Relaxed structures from a DFT study of the reaction N-H* + N-SiH2(NEt2)* → (N)2SiH2* + HNEt2 (later ligand exchange; following N-H* + SiH2(NEt2)2 → N-SiH2(NEt2)* + HNEt2; the grafted Si is bonded to one NH of the surface) on β-Si3N4(0001) with 6.0 NH2 and 6.0 NH per nm²

They can include metastable forms and reference structures, such as a clean host or a free molecule. Learned potentials proposed many of the starting structures, and made any amorphous part.

A slab (H45N69Si46), relaxed in r2SCAN+rVV10 with the first 60 atoms held:
160
Lattice="13.1581 0 0 -6.5791 11.3953 0 0 0 27.5" pbc="T T F"
H 10.907 0.976 6
H 6.859 1.361 6
H 1.971 1.461 6
H 4.328 4.775 6
H 0.28 5.159 6
H 8.55 5.26 6
H -2.251 8.573 6
H 6.859 8.958 6
H 1.971 9.058 6
H 4.546 1.866 6.36
H -0.657 2.727 6.36
H 9.269 3.005 6.359
H -2.033 5.664 6.36
H 5.922 6.525 6.36
H 2.689 6.803 6.359
H 4.546 9.463 6.36
H -0.657 10.323 6.36
H -3.89 10.602 6.359
N 8.772 0 7.197
Si 10.487 0.212 7.197
Si 7.731 1.379 7.197
Si 1.52 2.207 7.197
N -0.203 2.392 7.197
N 4.609 2.426 7.197
N 8.752 2.779 7.197
N 2.193 3.798 7.197
Si 3.908 4.011 7.197
Si 1.152 5.177 7.197
Si 8.099 6.006 7.197
N -1.97 6.225 7.197
N 6.376 6.191 7.197
N 2.173 6.577 7.197
N -4.386 7.597 7.197
Si -2.672 7.809 7.197
Si 7.731 8.975 7.197
Si 1.52 9.804 7.197
N -0.203 9.989 7.197
N 4.609 10.023 7.197
N -4.406 10.375 7.197
N 4.386 0 8.649
N 10.985 1.02 8.649
N 1.97 1.372 8.649
N 6.783 1.406 8.649
Si 5.059 1.591 8.649
Si -1.152 2.42 8.649
Si 9.251 3.586 8.649
N -2.193 3.799 8.649
N 4.406 4.818 8.649
N 0.203 5.205 8.649
N 8.549 5.171 8.649
Si -1.52 5.389 8.649
Si 5.427 6.218 8.649
Si 2.672 7.384 8.649
N 4.386 7.597 8.649
N -2.173 8.617 8.649
N 1.97 8.969 8.649
N 6.782 9.003 8.649
Si 5.059 9.188 8.649
Si -1.152 10.017 8.649
Si -3.908 11.183 8.649
N 8.777 0.003 10.115
Si 10.497 0.195 10.099
Si 7.743 1.391 10.097
Si 1.51 2.207 10.101
N -0.215 2.392 10.092
N 4.618 2.411 10.094
N 8.763 2.794 10.095
N 2.196 3.797 10.13
Si 3.916 3.997 10.102
Si 1.159 5.184 10.099
Si 8.085 6.01 10.102
N -1.967 6.21 10.094
N 6.36 6.194 10.096
N 2.18 6.584 10.087
N 8.767 7.604 10.139
Si -2.667 7.799 10.104
Si 7.729 8.994 10.112
Si 1.508 9.809 10.09
N -0.216 9.989 10.094
N 4.617 10.002 10.115
N -4.396 10.389 10.094
N 6.803 1.422 11.548
Si 2.657 7.397 11.544
N 1.955 8.974 11.527
Si -3.889 11.202 11.546
N 11.016 0.985 11.552
N 1.965 1.374 11.551
Si 5.087 1.584 11.553
Si -1.155 2.406 11.554
Si 9.246 3.605 11.557
N 10.966 3.792 11.647
N 4.417 4.795 11.557
N 0.214 5.209 11.551
N 8.53 5.179 11.556
Si -1.505 5.38 11.553
Si 5.413 6.205 11.555
N 4.379 7.591 11.646
N -2.159 8.594 11.56
N 6.788 9.039 11.584
Si 5.06 9.183 11.598
Si -1.145 9.994 11.565
N -2.171 11.39 11.648
N -0.146 2.418 12.933
N 4.577 2.446 12.935
N 8.748 2.74 12.942
N -2.015 6.243 12.937
N 6.423 6.229 12.936
N 2.176 6.505 12.92
N -4.369 10.33 12.926
Si 10.49 0.226 13.011
Si 7.732 1.368 13.009
Si 1.549 2.201 13.017
Si 3.905 4.013 13.019
Si 1.145 5.148 13.011
Si 8.117 6.012 13.02
Si -2.673 7.818 13.023
Si 7.757 8.979 13.025
Si 1.562 9.815 12.997
N -0.137 9.982 12.958
N 4.513 9.99 13.034
N 8.788 0.015 13.114
N 2.2 3.79 13.18
N -4.381 7.597 13.18
H 4.178 1.813 13.627
H 9.508 2.684 13.62
H -0.48 3.102 13.612
H -2.427 5.611 13.622
H 2.933 6.455 13.601
H 6.042 6.848 13.647
H -3.614 10.286 13.61
H -0.468 10.67 13.635
N 10.918 1.152 14.404
N 6.745 1.257 14.419
N 2.109 1.371 14.425
N 4.347 4.898 14.433
N 0.146 5.078 14.42
N 8.671 5.183 14.43
N -2.24 8.716 14.433
N 2.217 9.022 14.374
Si 3.953 9.092 14.436
H 11.895 1.375 14.524
H 1.851 8.087 14.508
N 6.839 9.011 14.489
H 1.824 0.412 14.557
H 6.091 2 14.612
H 8.369 4.229 14.566
H 5.326 5.081 14.592
H -0.516 5.828 14.556
H 4.425 7.7 14.562
H -1.262 8.92 14.584
H 6.421 9.893 14.751
H 10.512 0.812 15.265
H 7.225 0.947 15.253
H 2.042 1.902 15.283
H 3.883 4.603 15.281
H 0.645 4.869 15.274
H 8.627 5.716 15.287
H -2.69 8.41 15.284
H 7.312 8.606 15.284
H 4.375 9.849 15.646

A slab (H45N69Si46), relaxed in r2SCAN+rVV10 with the first 60 atoms held:
160
Lattice="13.1581 0 0 -6.5791 11.3953 0 0 0 27.5" pbc="T T F"
H 10.907 0.976 6
H 6.859 1.361 6
H 1.971 1.461 6
H 4.328 4.775 6
H 0.28 5.159 6
H 8.55 5.26 6
H -2.251 8.573 6
H 6.859 8.958 6
H 1.971 9.058 6
H 4.546 1.866 6.36
H -0.657 2.727 6.36
H 9.268 3.005 6.359
H -2.033 5.664 6.36
H 5.922 6.525 6.36
H 2.69 6.803 6.359
H 4.546 9.463 6.36
H -0.657 10.323 6.36
H -3.89 10.602 6.359
N 8.772 0 7.197
Si 10.487 0.212 7.197
Si 7.731 1.378 7.197
Si 1.52 2.207 7.197
N -0.203 2.392 7.197
N 4.609 2.426 7.197
N 8.752 2.779 7.197
N 2.193 3.798 7.197
Si 3.908 4.011 7.197
Si 1.152 5.177 7.197
Si 8.099 6.006 7.197
N -1.97 6.225 7.197
N 6.376 6.19 7.197
N 2.173 6.577 7.197
N -4.386 7.597 7.197
Si -2.672 7.809 7.197
Si 7.731 8.975 7.197
Si 1.52 9.804 7.197
N -0.203 9.989 7.197
N 4.609 10.023 7.197
N -4.406 10.375 7.197
N 4.386 0 8.649
N 10.985 1.02 8.649
N 1.97 1.372 8.649
N 6.782 1.406 8.649
Si 5.059 1.591 8.649
Si -1.152 2.42 8.649
Si 9.251 3.586 8.649
N -2.193 3.798 8.649
N 4.406 4.818 8.649
N 0.203 5.205 8.649
N 8.549 5.171 8.649
Si -1.52 5.39 8.649
Si 5.427 6.218 8.649
Si 2.672 7.384 8.649
N 4.386 7.597 8.649
N -2.173 8.617 8.649
N 1.97 8.969 8.649
N 6.782 9.003 8.649
Si 5.059 9.188 8.649
Si -1.152 10.017 8.649
Si -3.908 11.183 8.649
N 8.777 0.003 10.115
Si 10.497 0.195 10.099
Si 7.743 1.391 10.097
Si 1.509 2.207 10.101
N -0.215 2.392 10.092
N 4.618 2.411 10.095
N 8.763 2.794 10.095
N 2.195 3.797 10.13
Si 3.916 3.997 10.102
Si 1.159 5.184 10.099
Si 8.085 6.01 10.102
N -1.967 6.211 10.095
N 6.36 6.194 10.096
N 2.18 6.584 10.088
N 8.767 7.604 10.139
Si -2.667 7.8 10.105
Si 7.729 8.994 10.113
Si 1.508 9.809 10.09
N -0.217 9.989 10.094
N 4.616 10.002 10.116
N -4.396 10.389 10.095
N 6.802 1.421 11.549
Si 2.657 7.397 11.544
N 1.955 8.974 11.527
Si -3.889 11.202 11.546
N 11.015 0.986 11.552
N 1.965 1.375 11.551
Si 5.087 1.584 11.553
Si -1.155 2.406 11.555
Si 9.245 3.605 11.557
N 10.966 3.792 11.648
N 4.416 4.795 11.557
N 0.214 5.209 11.551
N 8.531 5.179 11.557
Si -1.505 5.381 11.554
Si 5.413 6.204 11.556
N 4.379 7.591 11.647
N -2.16 8.595 11.56
N 6.788 9.039 11.585
Si 5.06 9.183 11.598
Si -1.145 9.994 11.566
N -2.171 11.39 11.649
N -0.146 2.416 12.933
N 4.578 2.446 12.936
N 8.746 2.741 12.942
N -2.014 6.245 12.938
N 6.423 6.227 12.936
N 2.175 6.505 12.921
N -4.371 10.331 12.927
Si 10.489 0.227 13.011
Si 7.731 1.368 13.009
Si 1.549 2.2 13.017
Si 3.905 4.013 13.019
Si 1.145 5.147 13.012
Si 8.117 6.011 13.02
Si -2.673 7.819 13.024
Si 7.757 8.979 13.026
Si 1.562 9.815 12.998
N -0.137 9.981 12.958
N 4.513 9.991 13.034
N 8.787 0.015 13.115
N 2.2 3.79 13.18
N -4.381 7.597 13.179
H 4.181 1.813 13.629
H 9.505 2.687 13.622
H -0.481 3.098 13.614
H -2.423 5.612 13.624
H 2.933 6.454 13.601
H 6.04 6.844 13.649
H -3.617 10.29 13.612
H -0.47 10.666 13.637
N 10.916 1.152 14.405
N 6.746 1.256 14.421
N 2.109 1.373 14.427
N 4.345 4.898 14.434
N 0.147 5.077 14.421
N 8.671 5.185 14.431
N -2.241 8.716 14.435
N 2.217 9.023 14.374
Si 3.953 9.092 14.435
H 11.894 1.371 14.529
H 1.853 8.086 14.505
N 6.84 9.01 14.49
H 1.82 0.416 14.565
H 6.096 2.001 14.619
H 8.367 4.233 14.574
H 5.324 5.078 14.598
H -0.513 5.829 14.561
H 4.426 7.701 14.563
H -1.265 8.916 14.592
H 6.423 9.89 14.758
H 10.507 0.813 15.264
H 7.227 0.94 15.252
H 2.05 1.908 15.282
H 3.875 4.608 15.28
H 0.645 4.863 15.274
H 8.638 5.722 15.286
H -2.699 8.415 15.283
H 7.307 8.595 15.283
H 4.375 9.849 15.646

A slab (H45N69Si46), relaxed in r2SCAN+rVV10 with the first 60 atoms held:
160
Lattice="13.1581 0 0 -6.5791 11.3953 0 0 0 27.5" pbc="T T F"
H 10.907 0.976 6
H 6.859 1.361 6
H 1.971 1.461 6
H 4.328 4.775 6
H 0.28 5.159 6
H 8.55 5.26 6
H -2.251 8.573 6
H 6.859 8.958 6
H 1.971 9.058 6
H 4.546 1.866 6.36
H -0.657 2.727 6.36
H 9.269 3.005 6.359
H -2.033 5.664 6.36
H 5.922 6.525 6.36
H 2.689 6.803 6.359
H 4.546 9.463 6.36
H -0.657 10.323 6.36
H -3.89 10.602 6.359
N 8.772 0 7.197
Si 10.487 0.212 7.197
Si 7.731 1.379 7.197
Si 1.52 2.207 7.197
N -0.203 2.392 7.197
N 4.609 2.426 7.197
N 8.752 2.779 7.197
N 2.193 3.798 7.197
Si 3.908 4.011 7.197
Si 1.152 5.177 7.197
Si 8.099 6.006 7.197
N -1.97 6.225 7.197
N 6.376 6.191 7.197
N 2.173 6.577 7.197
N -4.386 7.597 7.197
Si -2.672 7.809 7.197
Si 7.731 8.975 7.197
Si 1.52 9.804 7.197
N -0.203 9.989 7.197
N 4.609 10.023 7.197
N -4.406 10.375 7.197
N 4.386 0 8.649
N 10.985 1.02 8.649
N 1.97 1.372 8.649
N 6.783 1.406 8.649
Si 5.059 1.591 8.649
Si -1.152 2.42 8.649
Si 9.251 3.586 8.649
N -2.193 3.799 8.649
N 4.406 4.818 8.649
N 0.203 5.205 8.649
N 8.549 5.171 8.649
Si -1.52 5.389 8.649
Si 5.427 6.218 8.649
Si 2.672 7.384 8.649
N 4.386 7.597 8.649
N -2.173 8.617 8.649
N 1.97 8.969 8.649
N 6.782 9.003 8.649
Si 5.059 9.188 8.649
Si -1.152 10.017 8.649
Si -3.908 11.183 8.649
N 8.777 0.003 10.114
Si 10.497 0.195 10.099
Si 7.743 1.391 10.097
Si 1.51 2.207 10.101
N -0.215 2.392 10.092
N 4.618 2.411 10.094
N 8.763 2.794 10.095
N 2.196 3.797 10.129
Si 3.916 3.997 10.102
Si 1.159 5.183 10.099
Si 8.085 6.01 10.102
N -1.967 6.21 10.095
N 6.36 6.194 10.096
N 2.18 6.584 10.087
N -4.391 7.604 10.138
Si -2.666 7.8 10.104
Si 7.729 8.994 10.112
Si 1.508 9.809 10.09
N -0.216 9.989 10.094
N 4.618 10.002 10.115
N -4.397 10.389 10.094
N 6.803 1.421 11.548
Si 2.656 7.397 11.544
N 1.955 8.974 11.527
Si -3.889 11.202 11.546
N 11.015 0.986 11.552
N 1.965 1.374 11.551
Si 5.087 1.585 11.553
Si -1.155 2.406 11.555
Si 9.245 3.605 11.557
N 10.966 3.792 11.647
N 4.416 4.795 11.557
N 0.214 5.209 11.55
N 8.53 5.179 11.556
Si -1.505 5.38 11.554
Si 5.413 6.205 11.555
N 4.379 7.591 11.647
N -2.159 8.594 11.56
N 6.789 9.039 11.585
Si 5.06 9.184 11.598
Si -1.145 9.994 11.566
N -2.171 11.39 11.648
N -0.146 2.417 12.934
N 4.578 2.446 12.935
N 8.746 2.741 12.942
N -2.014 6.244 12.938
N 6.423 6.228 12.936
N 2.174 6.505 12.92
N -4.37 10.33 12.927
Si 10.49 0.226 13.011
Si 7.731 1.368 13.009
Si 1.549 2.2 13.017
Si 3.905 4.013 13.019
Si 1.145 5.147 13.011
Si 8.117 6.011 13.02
Si -2.673 7.818 13.023
Si 7.757 8.979 13.026
Si 1.562 9.815 12.997
N -0.137 9.981 12.958
N 4.514 9.99 13.034
N 8.788 0.015 13.114
N 2.2 3.79 13.18
N -4.381 7.597 13.179
H 4.18 1.813 13.627
H 9.505 2.685 13.622
H -0.48 3.1 13.614
H -2.423 5.611 13.624
H 2.932 6.454 13.6
H 6.041 6.844 13.649
H -3.614 10.286 13.609
H -0.469 10.667 13.636
N 10.917 1.152 14.404
N 6.745 1.254 14.42
N 2.111 1.373 14.426
N 4.345 4.898 14.433
N 0.145 5.073 14.421
N 8.671 5.185 14.431
N -2.242 8.718 14.433
N 2.218 9.023 14.373
Si 3.953 9.092 14.435
H 11.895 1.375 14.526
H 1.852 8.087 14.506
N 6.839 9.011 14.49
H 1.828 0.414 14.561
H 6.094 1.999 14.618
H 8.368 4.232 14.572
H 5.325 5.079 14.596
H -0.512 5.826 14.564
H 4.426 7.701 14.562
H -1.265 8.92 14.589
H 6.424 9.892 14.757
H 10.51 0.812 15.265
H 7.226 0.939 15.251
H 2.047 1.906 15.282
H 3.877 4.607 15.279
H 0.646 4.856 15.271
H 8.636 5.72 15.287
H -2.698 8.418 15.283
H 7.306 8.595 15.284
H 4.375 9.848 15.646
